Relaxed surfaces of NdFe4B4 (P42/n)

Miller indices refer to the conventional cell with roughly a = 7.1 Å, c = 3.8 Å. A slab's termination, or an adsorbate's site, needn't be the most stable one. Unless it was free, the lattice is the bulk crystal's, which may come from another functional.

A (110) slab (48 B, 48 Fe and 12 Nd atoms), relaxed in r2SCAN:
108
Lattice="7.7304 0 0 0 10.0581 0 0 0 30.6072" pbc="T T F"
Nd 2.891 4.941 7.895
Nd 4.839 9.97 7.895
B 1.493 2.545 8.647
B 5.212 2.521 8.624
B 2.518 7.55 8.624
B 6.237 7.574 8.647
Fe 7.21 2.494 9.079
Fe 0.52 7.523 9.079
Fe 3.359 2.448 9.173
Fe 4.372 7.477 9.173
B 7.174 0.631 10.028
B 0.557 5.66 10.028
B 3.354 0.667 10.156
Fe 1.412 3.756 10.212
Fe 5.28 3.795 10.194
B 4.377 5.696 10.156
Fe 2.45 8.824 10.194
Fe 6.319 8.785 10.212
Fe 1.402 1.208 10.261
B 7.209 4.345 10.29
Fe 6.329 6.237 10.261
B 0.522 9.374 10.29
Fe 5.285 1.265 10.376
Fe 2.446 6.294 10.376
B 3.307 4.341 10.458
B 4.424 9.37 10.458
Fe 3.347 2.588 11.577
Fe 7.214 2.624 11.574
Fe 4.383 7.618 11.577
Fe 0.517 7.653 11.574
B 1.388 2.359 12.089
B 5.272 2.371 12.12
B 2.458 7.401 12.12
B 6.343 7.388 12.089
Nd 6.79 0.005 12.748
Nd 0.941 5.034 12.748
Nd 2.893 0.002 12.791
Nd 4.838 5.031 12.791
B 2.454 2.665 13.459
B 6.331 2.674 13.465
B 1.399 7.703 13.465
B 5.276 7.694 13.459
Fe 0.521 2.429 14.043
Fe 4.38 2.432 14.047
Fe 3.351 7.461 14.047
Fe 7.21 7.458 14.043
B 4.4 0.671 15.148
B 3.33 5.7 15.148
B 0.537 0.671 15.157
Fe 2.449 3.782 15.21
Fe 6.317 3.779 15.227
B 7.194 5.7 15.157
Fe 1.414 8.809 15.227
Fe 5.281 8.811 15.21
Fe 2.449 1.248 15.396
Fe 6.317 1.25 15.379
B 0.537 4.359 15.449
Fe 1.414 6.279 15.379
Fe 5.281 6.277 15.396
B 7.194 9.388 15.449
B 4.4 4.359 15.458
B 3.33 9.388 15.458
Fe 0.521 2.601 16.563
Fe 4.379 2.597 16.559
Fe 3.351 7.627 16.559
Fe 7.21 7.63 16.563
B 2.454 2.364 17.147
B 6.331 2.356 17.141
B 1.399 7.385 17.141
B 5.276 7.393 17.147
Nd 2.892 5.028 17.815
Nd 4.838 10.057 17.815
Nd 6.79 5.025 17.858
Nd 0.941 10.054 17.858
B 1.388 2.671 18.517
B 5.272 2.658 18.486
B 2.458 7.687 18.486
B 6.343 7.7 18.517
Fe 3.347 2.441 19.029
Fe 7.214 2.405 19.032
Fe 0.517 7.434 19.032
Fe 4.383 7.47 19.029
B 3.307 0.688 20.148
B 4.424 5.717 20.148
Fe 5.285 3.765 20.229
Fe 2.446 8.794 20.229
B 7.209 0.685 20.316
Fe 1.402 3.822 20.345
B 0.522 5.714 20.316
Fe 6.329 8.851 20.345
Fe 5.28 1.235 20.412
Fe 1.412 1.274 20.394
Fe 2.45 6.264 20.412
Fe 6.319 6.303 20.394
B 3.354 4.363 20.45
B 4.377 9.392 20.45
B 7.174 4.399 20.578
B 0.557 9.428 20.578
Fe 3.358 2.582 21.433
Fe 4.372 7.611 21.433
Fe 7.21 2.536 21.527
Fe 0.52 7.565 21.527
B 1.493 2.485 21.959
B 5.212 2.509 21.982
B 2.518 7.538 21.982
B 6.238 7.514 21.959
Nd 2.89 0.089 22.711
Nd 4.84 5.118 22.711

A (110) slab (48 B, 48 Fe and 12 Nd atoms), relaxed in r2SCAN with the first 44 atoms held:
108
Lattice="7.7304 0 0 0 10.0581 0 0 0 29.9366" pbc="T T F"
B 1.395 2.355 12.119
B 5.26 2.355 12.119
B 2.471 7.384 12.119
B 6.336 7.384 12.119
Nd 2.899 0 12.789
Nd 6.764 0 12.789
Nd 0.966 5.029 12.789
Nd 4.832 5.029 12.789
B 2.471 2.674 13.46
B 6.336 2.674 13.46
B 1.395 7.703 13.46
B 5.26 7.703 13.46
Fe 0.523 2.425 14.039
Fe 4.388 2.425 14.039
Fe 3.342 7.454 14.039
Fe 7.208 7.454 14.039
B 0.538 0.671 15.144
B 4.403 0.671 15.144
B 3.327 5.7 15.144
B 7.192 5.7 15.144
Fe 2.455 3.779 15.214
Fe 6.321 3.779 15.214
Fe 1.41 8.808 15.214
Fe 5.275 8.808 15.214
Fe 2.455 1.25 15.393
Fe 6.321 1.25 15.393
Fe 1.41 6.279 15.393
Fe 5.275 6.279 15.393
B 0.538 4.359 15.463
B 4.403 4.359 15.463
B 3.327 9.388 15.463
B 7.192 9.388 15.463
Fe 0.523 2.604 16.568
Fe 4.388 2.604 16.568
Fe 3.342 7.633 16.568
Fe 7.208 7.633 16.568
B 2.471 2.355 17.148
B 6.336 2.355 17.148
B 1.395 7.384 17.148
B 5.26 7.384 17.148
Nd 0.966 0 17.818
Nd 4.832 0 17.818
Nd 2.899 5.029 17.818
Nd 6.764 5.029 17.818
Nd 2.614 5.017 7.869
Nd 6.479 5.017 7.869
Nd 1.251 10.047 7.869
Nd 5.117 10.047 7.869
B 1.405 2.565 8.597
B 5.27 2.565 8.597
B 2.461 7.594 8.597
B 6.326 7.594 8.597
Fe 3.332 2.37 9.052
Fe 7.198 2.37 9.052
Fe 0.533 7.399 9.052
Fe 4.398 7.399 9.052
B 3.321 0.621 10.056
B 7.186 0.621 10.056
B 0.544 5.65 10.056
B 4.41 5.65 10.056
Fe 1.383 3.747 10.198
Fe 5.248 3.747 10.198
Fe 2.482 8.776 10.198
Fe 6.347 8.776 10.198
Fe 1.392 1.252 10.386
Fe 5.257 1.252 10.386
B 3.309 4.349 10.44
B 7.174 4.349 10.44
Fe 2.473 6.281 10.386
Fe 6.338 6.281 10.386
B 0.556 9.378 10.44
B 4.421 9.378 10.44
Fe 3.334 2.613 11.564
Fe 7.2 2.613 11.564
Fe 0.531 7.642 11.564
Fe 4.396 7.642 11.564
B 1.413 2.662 18.506
B 5.278 2.662 18.506
B 2.452 7.691 18.506
B 6.318 7.691 18.506
Fe 3.364 2.436 19.037
Fe 7.23 2.436 19.037
Fe 0.501 7.465 19.037
Fe 4.366 7.465 19.037
B 3.335 0.67 20.318
B 7.2 0.67 20.318
Fe 1.414 3.82 20.281
Fe 5.279 3.82 20.281
B 0.53 5.699 20.318
B 4.396 5.699 20.318
Fe 2.451 8.849 20.281
Fe 6.317 8.849 20.281
Fe 1.426 1.245 20.363
Fe 5.292 1.245 20.363
Fe 2.439 6.274 20.363
Fe 6.304 6.274 20.363
B 3.332 4.365 20.495
B 7.198 4.365 20.495
B 0.533 9.394 20.495
B 4.398 9.394 20.495
Fe 3.359 2.536 21.46
Fe 7.224 2.536 21.46
Fe 0.507 7.565 21.46
Fe 4.372 7.565 21.46
B 1.43 2.555 21.831
B 5.295 2.555 21.831
B 2.435 7.584 21.831
B 6.3 7.584 21.831

A (100) slab (32 B, 32 Fe and 8 Nd atoms), relaxed in r2SCAN:
72
Lattice="7.7304 0 0 -3.8652 7.1122 0 0 0 29.7443" pbc="T T F"
Nd 4.927 1.777 7.881
Fe -1.396 6.131 8.691
Fe 2.458 6.122 8.713
Fe 0.507 4.476 8.898
B 2.482 3.937 8.963
B -1.431 3.965 8.98
Fe 4.377 4.511 8.964
B -3.328 6.52 9.28
B 0.543 6.499 9.277
B 3.344 0.567 9.899
B 7.197 0.586 9.852
B 1.435 3.043 9.989
B 5.294 3.146 10.14
Fe -0.499 2.603 10.317
Fe 3.376 2.597 10.339
Fe 1.426 0.873 10.379
Fe 5.298 0.841 10.467
Nd -1.162 5.348 11.347
Nd 2.716 5.325 11.365
Fe 1.433 2.704 12.128
Fe -0.506 0.946 12.235
Fe 3.362 0.945 12.242
Fe 5.297 2.696 12.176
B 1.411 0.429 12.492
B 5.277 0.417 12.527
B -0.512 2.99 12.668
B 3.343 2.973 12.699
B 4.412 4.144 13.434
B 0.553 4.154 13.408
B -1.389 6.81 13.683
B 2.486 6.804 13.691
Fe -3.328 6.16 13.897
Fe 0.532 6.161 13.897
Fe -1.396 4.349 14.057
Fe 2.466 4.348 14.062
Nd 0.822 1.782 14.855
Nd 4.687 1.774 14.89
Fe -1.396 6.319 15.688
Fe 2.466 6.32 15.682
Fe 0.532 4.507 15.847
Fe 4.402 4.507 15.847
B -1.389 3.858 16.062
B 2.486 3.864 16.053
B -3.318 6.524 16.31
B 0.553 6.514 16.337
B 7.209 0.583 17.046
B 3.353 0.566 17.077
B 1.412 3.139 17.217
B 5.277 3.126 17.252
Fe -0.503 2.611 17.503
Fe 3.36 2.61 17.51
Fe 1.432 0.86 17.568
Fe 5.298 0.852 17.617
Nd -1.161 5.32 18.397
Nd 2.717 5.343 18.38
Fe 1.433 2.715 19.277
Fe -0.489 0.959 19.406
Fe 3.367 0.952 19.428
Fe 5.291 2.683 19.365
B 1.429 0.41 19.604
B 5.3 0.513 19.755
B -0.521 2.988 19.846
B 3.332 2.969 19.893
B 4.403 4.148 20.465
B 0.543 4.169 20.467
Fe 0.507 6.192 20.847
Fe 4.377 6.157 20.78
B -1.431 6.703 20.765
B 2.482 6.731 20.782
Fe 2.459 4.546 21.031
Fe -1.396 4.537 21.054
Nd 1.064 1.78 21.864

A (210) slab (64 B, 64 Fe and 16 Nd atoms), relaxed in r2SCAN with the first 54 atoms held:
144
Lattice="7.7304 0 0 -3.8652 15.9033 0 0 0 28.46" pbc="T T F"
B 0.538 11.819 11.905
B 4.403 11.819 11.905
Fe -0.523 8.432 12.277
Fe 3.342 8.432 12.277
Fe -1.41 12.29 12.325
Fe 2.455 12.29 12.325
B 1.395 3.12 12.531
B 5.26 3.12 12.531
Nd -0.966 5.566 12.64
Nd 2.899 5.566 12.64
B 1.395 8.013 12.748
B 5.26 8.013 12.748
Fe -0.523 2.7 13.002
Fe 3.342 2.7 13.002
Fe -1.41 14.746 12.954
Fe 2.455 14.746 12.954
B -3.327 15.217 13.374
B 0.538 15.217 13.374
B 3.327 0.686 13.496
B 7.192 0.686 13.496
Fe 1.41 1.157 13.915
Fe 5.275 1.157 13.915
Fe 0.523 13.203 13.868
Fe 4.388 13.203 13.868
B -1.395 7.891 14.121
B 2.471 7.891 14.121
Nd 0.966 10.337 14.23
Nd 4.832 10.337 14.23
B -1.395 12.784 14.339
B 2.471 12.784 14.339
Fe 1.41 3.614 14.545
Fe 5.275 3.614 14.545
Fe 0.523 7.471 14.592
Fe 4.388 7.471 14.592
B -0.538 4.084 14.964
B 3.327 4.084 14.964
B 0.538 5.457 15.086
B 4.403 5.457 15.086
Fe 3.342 2.071 15.458
Fe 7.208 2.071 15.458
Fe -1.41 5.928 15.506
Fe 2.455 5.928 15.506
B -2.471 12.662 15.712
B 1.395 12.662 15.712
Nd -0.966 15.108 15.82
Nd 2.899 15.108 15.82
B 1.395 1.651 15.929
B 5.26 1.651 15.929
Fe -1.41 8.385 16.135
Fe 2.455 8.385 16.135
Fe -0.523 12.242 16.183
Fe 3.342 12.242 16.183
B 0.538 8.855 16.554
B 4.403 8.855 16.554
B 2.442 4.555 7.921
B 6.307 4.555 7.921
Nd 1.328 7.166 7.975
Nd 5.193 7.166 7.975
Fe 1.382 0.311 8.334
Fe 5.247 0.311 8.334
Fe 0.511 4.336 8.376
Fe 4.376 4.336 8.376
B 3.311 0.971 8.754
B 7.177 0.971 8.754
B 0.522 2.29 8.764
B 4.387 2.29 8.764
Fe 2.438 2.767 9.074
Fe 6.303 2.767 9.074
Fe -0.504 14.897 9.296
Fe 3.362 14.897 9.296
Nd -0.827 11.868 9.397
Nd 3.038 11.868 9.397
B 1.422 9.406 9.456
B 5.287 9.406 9.456
B -2.458 14.338 9.54
B 1.407 14.338 9.54
Fe 2.466 5.191 9.81
Fe 6.331 5.191 9.81
Fe -0.516 9.012 9.842
Fe 3.349 9.012 9.842
B 0.55 5.698 10.204
B 4.415 5.698 10.204
B -0.546 7.048 10.256
B 3.32 7.048 10.256
Fe 0.515 3.651 10.716
Fe 4.38 3.651 10.716
Fe 1.393 7.549 10.753
Fe 5.258 7.549 10.753
B -1.42 14.149 10.937
B 2.446 14.149 10.937
Nd 1.164 0.8 11.064
Nd 5.03 0.8 11.064
B 2.46 3.294 11.137
B 6.325 3.294 11.137
Fe 1.417 10.009 11.358
Fe 5.283 10.009 11.358
Fe -3.352 13.792 11.406
Fe 0.513 13.792 11.406
B -0.536 10.457 11.767
B 3.329 10.457 11.767
B -0.54 10.203 16.679
B 3.325 10.203 16.679
Fe 0.509 6.887 17.059
Fe 4.374 6.887 17.059
Fe -2.447 10.682 17.067
Fe 1.418 10.682 17.067
B 2.44 1.465 17.319
B 6.305 1.465 17.319
Nd 1.145 3.971 17.39
Nd 5.011 3.971 17.39
B -1.427 6.515 17.519
B 2.439 6.515 17.519
Fe 0.489 1.109 17.742
Fe 4.354 1.109 17.742
Fe -2.451 13.118 17.814
Fe 1.414 13.118 17.814
B -0.537 13.593 18.149
B 3.328 13.593 18.149
B -3.343 14.919 18.409
B 0.522 14.919 18.409
Fe -0.513 11.566 18.513
Fe 3.352 11.566 18.513
Fe -1.435 15.445 18.633
Fe 2.43 15.445 18.633
B 1.397 6.32 18.917
B 5.262 6.32 18.917
B -2.444 11.282 18.977
B 1.421 11.282 18.977
Nd -0.942 8.779 19.066
Nd 2.924 8.779 19.066
Fe -0.513 5.778 19.163
Fe 3.352 5.778 19.163
Fe 2.433 2.02 19.346
Fe 6.299 2.02 19.346
B 0.511 2.487 19.679
B 4.376 2.487 19.679
B -0.562 3.806 19.701
B 3.303 3.806 19.701
Fe 0.5 0.443 20.074
Fe 4.365 0.443 20.074
Fe 1.376 4.453 20.121
Fe 5.242 4.453 20.121
B 2.426 0.331 20.433
B 6.291 0.331 20.433

A (120) slab (64 B, 64 Fe and 16 Nd atoms), relaxed in r2SCAN with the first 54 atoms held:
144
Lattice="7.7304 0 0 -3.8652 15.9033 0 0 0 28.6614" pbc="T T F"
Fe 1.41 1.28 12.321
Fe 5.275 1.28 12.321
Fe 0.523 13.099 12.255
Fe 4.388 13.099 12.255
B -1.395 13.727 12.308
B 2.471 13.727 12.308
B -0.538 6.724 12.531
B 3.327 6.724 12.531
Nd -0.966 3.976 12.74
Nd 2.899 3.976 12.74
B 3.327 1.227 12.95
B 7.192 1.227 12.95
Fe 1.41 6.671 13.159
Fe 5.275 6.671 13.159
B -1.395 10.128 13.172
B 2.471 10.128 13.172
Fe 0.523 10.756 13.225
Fe 4.388 10.756 13.225
Fe -0.523 8.328 13.846
Fe 3.342 8.328 13.846
B 1.395 8.956 13.899
B 5.26 8.956 13.899
Fe -1.41 12.412 13.912
Fe 2.455 12.412 13.912
B 0.538 1.953 14.121
B 4.403 1.953 14.121
Nd -2.899 15.108 14.331
Nd 0.966 15.108 14.331
B 0.538 12.36 14.54
B 4.403 12.36 14.54
Fe 2.455 1.9 14.75
Fe 6.321 1.9 14.75
B 1.395 5.357 14.763
B 5.26 5.357 14.763
Fe -0.523 5.985 14.816
Fe 3.342 5.985 14.816
Fe 0.523 3.557 15.436
Fe 4.388 3.557 15.436
B 2.471 4.185 15.489
B 6.336 4.185 15.489
Fe 1.41 7.641 15.502
Fe 5.275 7.641 15.502
B -0.538 13.086 15.712
B 3.327 13.086 15.712
Nd -0.966 10.337 15.921
Nd 2.899 10.337 15.921
B -0.538 7.589 16.13
B 3.327 7.589 16.13
Fe -2.455 13.033 16.34
Fe 1.41 13.033 16.34
B 2.471 0.586 16.353
B 6.336 0.586 16.353
Fe 0.523 1.214 16.406
Fe 4.388 1.214 16.406
Nd 0.699 2.374 8.053
Nd 4.564 2.374 8.053
B 0.499 5.009 8.066
B 4.364 5.009 8.066
Fe 2.444 5.071 8.482
Fe 6.309 5.071 8.482
B 1.419 8.552 8.473
B 5.285 8.552 8.473
Fe -0.493 9.074 8.618
Fe 3.373 9.074 8.618
B -1.409 7.277 8.924
B 2.457 7.277 8.924
Fe 0.508 6.745 9.064
Fe 4.374 6.745 9.064
Fe -2.452 10.66 9.182
Fe 1.413 10.66 9.182
B 3.334 0.329 9.518
B 7.199 0.329 9.518
Nd -0.811 13.554 9.502
Nd 3.054 13.554 9.502
B -0.531 10.71 9.863
B 3.334 10.71 9.863
Fe 1.397 0.296 10.027
Fe 5.262 0.296 10.027
B 2.47 3.683 9.957
B 6.335 3.683 9.957
Fe 0.535 4.394 10.08
Fe 4.4 4.394 10.08
Fe 3.319 1.939 10.689
Fe 7.184 1.939 10.689
B 1.373 2.575 10.72
B 5.239 2.575 10.72
Fe -1.409 6.05 10.754
Fe 2.456 6.05 10.754
B 0.547 11.491 10.943
B 4.412 11.491 10.943
Nd 1.131 8.714 11.184
Nd 4.997 8.714 11.184
B 0.537 6 11.36
B 4.402 6 11.36
B -2.474 14.866 11.549
B 1.392 14.866 11.549
Fe -1.415 11.471 11.566
Fe 2.451 11.471 11.566
Fe -0.529 15.514 11.64
Fe 3.336 15.514 11.64
Fe -0.535 14.701 17.016
Fe 3.33 14.701 17.016
Fe 2.452 2.839 17.089
Fe 6.318 2.839 17.089
B -2.472 15.358 17.1
B 1.393 15.358 17.1
B 0.508 8.308 17.339
B 4.373 8.308 17.339
Nd 1.164 5.594 17.47
Nd 5.03 5.594 17.47
B 0.549 2.81 17.727
B 4.414 2.81 17.727
Fe -1.441 8.308 17.906
Fe 2.424 8.308 17.906
Fe -0.523 12.353 17.983
Fe 3.342 12.353 17.983
B -2.479 11.783 18.086
B 1.387 11.783 18.086
Fe -2.462 13.972 18.6
Fe 1.403 13.972 18.6
Fe 0.499 9.985 18.654
Fe 4.364 9.985 18.654
B -1.423 10.566 18.677
B 2.442 10.566 18.677
B -0.534 3.603 18.793
B 3.331 3.603 18.793
B -0.517 14.047 19.035
B 3.349 14.047 19.035
Nd 3.032 0.793 19.176
Nd 6.897 0.793 19.176
Fe 1.408 3.646 19.473
Fe 5.274 3.646 19.473
Fe 0.485 7.536 19.545
Fe 4.351 7.536 19.545
B -1.428 7.02 19.738
B 2.438 7.02 19.738
Fe -0.507 5.229 20.034
Fe 3.358 5.229 20.034
B 1.401 5.743 20.174
B 5.266 5.743 20.174
Fe -1.444 9.134 20.177
Fe 2.421 9.134 20.177
B 0.483 9.265 20.518
B 4.348 9.265 20.518
